Relaxed structures from a DFT study of a free-standing 0.43 nm diameter [100] nanowire of Ru2Si (Pnma); 6 atoms per repeat

They can include metastable forms, forms that only their symmetry keeps from distorting, and reference structures, such as a clean host or a free molecule. Many lattices were held, and may come from another functional.

A wire (4 Ru and 2 Si atoms), relaxed in PBEsol:
6
Lattice="5.2693 0 0 0 14.3 0 0 -7.15 12.3842" pbc="T F F"
Si 3.843 2.776 5.124
Ru 1.095 3.023 5.105
Ru 4.224 4.792 6.138
Si 1.478 4.899 6.356
Ru 2.657 2.998 7.177
Ru 0.025 2.962 7.253

A wire (4 Ru and 2 Si atoms), relaxed in r2SCAN:
6
Lattice="5.2693 0 0 0 14.3 0 0 -7.15 12.3842" pbc="T F F"
Si 3.854 2.77 5.127
Ru 1.08 3.032 5.097
Ru 4.238 4.794 6.125
Si 1.467 4.898 6.363
Ru 2.657 3.002 7.173
Ru 0.025 2.953 7.267

A wire (4 Ru and 2 Si atoms, net moment 3 μB), relaxed in r2SCAN:
6
Lattice="5.2693 0 0 0 14.3 0 0 -7.15 12.3842" pbc="T F F"
Si 3.748 2.822 5.096
Ru 0.987 2.973 5.118
Ru 4.331 4.807 6.183
Si 1.57 4.9 6.304
Ru 2.661 3.017 7.154
Ru 0.025 2.933 7.297
